Relaxed surfaces of LaNiO2 (P4/mmm)

Miller indices refer to the conventional cell with roughly a = 4.0 Å, c = 3.3 Å. A slab's termination, or an adsorbate's site, needn't be the most stable one. Unless it was free, the lattice is the bulk crystal's, which may come from another functional.

A (001) slab with H added as an adsorbate (1 H, 12 La, 12 Ni and 24 O atoms, net moment 1 μB), relaxed in r2SCAN with the first 26 atoms held:
49
Lattice="5.5936 5.5936 0 -5.5936 5.5936 0 0 0 25.7165" pbc="T T F"
Ni -2.797 5.594 6.76
Ni 2.797 5.594 6.76
O -1.556 4.353 6.974
O 4.037 4.353 6.974
O -4.037 6.834 6.974
O 1.556 6.834 6.974
La 0 0 8.208
La -2.797 2.797 8.208
La 2.797 2.797 8.208
La 0 5.594 8.208
O -1.389 1.408 9.742
O 1.389 4.186 9.742
O -1.389 7.001 9.742
O 1.389 9.78 9.742
Ni 0 2.797 9.944
Ni 0 8.39 9.944
Ni -2.797 5.594 9.968
Ni 2.797 5.594 9.968
O -1.401 4.198 10.065
O 4.192 4.198 10.065
O -4.192 6.989 10.065
O 1.401 6.989 10.065
La 0 0 11.603
La -2.797 2.797 11.603
La 2.797 2.797 11.603
La 0 5.594 11.603
O -1.392 1.405 13.122
O -4.194 4.196 13.144
O 1.403 4.199 13.195
Ni 2.808 5.605 13.244
O -1.4 6.99 13.199
Ni 0 2.796 13.251
Ni -2.796 5.594 13.284
Ni -0.004 8.387 13.327
O 4.177 4.207 13.408
O 1.411 6.974 13.408
O -1.388 4.218 13.46
O -4.172 7.002 13.46
La 2.798 2.853 14.961
La 0.056 5.595 14.961
La 2.764 8.397 15.008
La 0.006 11.154 15.008
O -1.222 1.575 16.23
O 1.264 4.06 16.233
O 1.177 9.567 16.199
Ni -0.084 8.307 16.309
Ni 0.015 2.811 16.424
O -1.41 6.98 16.511
H -1.617 6.774 17.428

A (001) slab (12 La, 12 Ni and 24 O atoms), relaxed in r2SCAN with the first 26 atoms held:
48
Lattice="5.5936 5.5936 0 -5.5936 5.5936 0 0 0 25.7165" pbc="T T F"
Ni -2.797 5.594 6.76
Ni 2.797 5.594 6.76
O -1.556 4.353 6.974
O 4.037 4.353 6.974
O -4.037 6.834 6.974
O 1.556 6.834 6.974
La 0 0 8.208
La -2.797 2.797 8.208
La 2.797 2.797 8.208
La 0 5.594 8.208
O -1.389 1.408 9.742
O 1.389 4.186 9.742
O -1.389 7.001 9.742
O 1.389 9.78 9.742
Ni 0 2.797 9.944
Ni 0 8.39 9.944
Ni -2.797 5.594 9.968
Ni 2.797 5.594 9.968
O -1.401 4.198 10.065
O 4.192 4.198 10.065
O -4.192 6.989 10.065
O 1.401 6.989 10.065
La 0 0 11.603
La -2.797 2.797 11.603
La 2.797 2.797 11.603
La 0 5.594 11.603
O 1.391 4.188 13.135
O -1.4 6.99 13.145
O 4.192 6.989 13.14
O 1.391 9.781 13.136
Ni -0.004 2.793 13.233
Ni -0.005 8.385 13.24
Ni -2.801 5.589 13.252
Ni 2.792 5.589 13.256
O -1.413 4.199 13.459
O 4.183 4.2 13.465
O -4.191 6.978 13.459
O 1.403 6.979 13.465
La -0.007 5.589 14.999
La 5.588 5.587 14.995
La -2.801 8.384 14.999
La 2.79 8.385 14.995
O -1.247 1.549 16.228
O 1.233 4.03 16.228
O -1.252 7.138 16.236
O 1.229 9.619 16.229
Ni -0.007 2.79 16.436
Ni -0.011 8.38 16.441

A (001) slab with N added as an adsorbate (12 La, 1 N, 12 Ni and 24 O atoms, net moment 1.8 μB), relaxed in r2SCAN with the first 26 atoms held:
49
Lattice="5.5936 5.5936 0 -5.5936 5.5936 0 0 0 25.7165" pbc="T T F"
Ni -2.797 5.594 6.76
Ni 2.797 5.594 6.76
O -1.556 4.353 6.974
O 4.037 4.353 6.974
O -4.037 6.834 6.974
O 1.556 6.834 6.974
La 0 0 8.208
La -2.797 2.797 8.208
La 2.797 2.797 8.208
La 0 5.594 8.208
O -1.389 1.408 9.742
O 1.389 4.186 9.742
O -1.389 7.001 9.742
O 1.389 9.78 9.742
Ni 0 2.797 9.944
Ni 0 8.39 9.944
Ni -2.797 5.594 9.968
Ni 2.797 5.594 9.968
O -1.401 4.198 10.065
O 4.192 4.198 10.065
O -4.192 6.989 10.065
O 1.401 6.989 10.065
La 0 0 11.603
La -2.797 2.797 11.603
La 2.797 2.797 11.603
La 0 5.594 11.603
O -1.349 1.448 13.046
O 1.349 4.145 13.046
Ni 0 2.797 13.147
O -1.392 6.999 13.072
O 1.392 9.782 13.072
O 1.337 1.46 13.239
O -1.337 4.134 13.239
Ni -2.797 5.594 13.163
Ni 2.797 5.594 13.228
Ni 0 8.39 13.209
O 4.179 4.211 13.47
O 1.414 6.976 13.47
La -2.834 3.011 15.126
La -5.379 5.556 15.126
N -2.797 5.594 15.06
La -0.215 5.631 15.126
La -2.759 8.176 15.126
O -1.232 1.565 16.133
O 1.232 4.028 16.133
Ni 0 2.797 16.34
O -1.203 7.187 16.544
O 1.203 9.594 16.544
Ni 0 8.39 16.78

A (001) slab with CO added as an adsorbate (1 C, 12 La, 12 Ni and 25 O atoms), relaxed in r2SCAN with the first 26 atoms held:
50
Lattice="5.5936 5.5936 0 -5.5936 5.5936 0 0 0 25.7165" pbc="T T F"
Ni -2.797 5.594 6.76
Ni 2.797 5.594 6.76
O -1.556 4.353 6.974
O 4.037 4.353 6.974
O -4.037 6.834 6.974
O 1.556 6.834 6.974
La 0 0 8.208
La -2.797 2.797 8.208
La 2.797 2.797 8.208
La 0 5.594 8.208
O -1.389 1.408 9.742
O 1.389 4.186 9.742
O -1.389 7.001 9.742
O 1.389 9.78 9.742
Ni 0 2.797 9.944
Ni 0 8.39 9.944
Ni -2.797 5.594 9.968
Ni 2.797 5.594 9.968
O -1.401 4.198 10.065
O 4.192 4.198 10.065
O -4.192 6.989 10.065
O 1.401 6.989 10.065
La 0 0 11.603
La -2.797 2.797 11.603
La 2.797 2.797 11.603
La 0 5.594 11.603
O -1.395 1.401 13.123
O 1.395 4.193 13.118
O -1.398 6.993 13.13
O 1.396 9.789 13.147
Ni 0.001 2.796 13.172
Ni 0 8.388 13.245
Ni -2.795 5.593 13.265
Ni 2.798 5.593 13.272
O -1.403 4.193 13.485
O 4.186 4.205 13.467
O -4.193 6.986 13.476
O 1.413 6.983 13.485
La 0.006 0.008 14.995
La -2.781 2.794 14.998
La 2.777 2.803 15.005
La 0.011 5.572 15.008
O 1.106 3.95 16.145
O -1.083 1.753 16.154
O -1.241 7.154 16.228
O 1.244 9.63 16.226
Ni -0.001 8.393 16.432
Ni 0.374 2.428 17.042
C 1.435 1.975 18.34
O -3.476 7.251 19.203
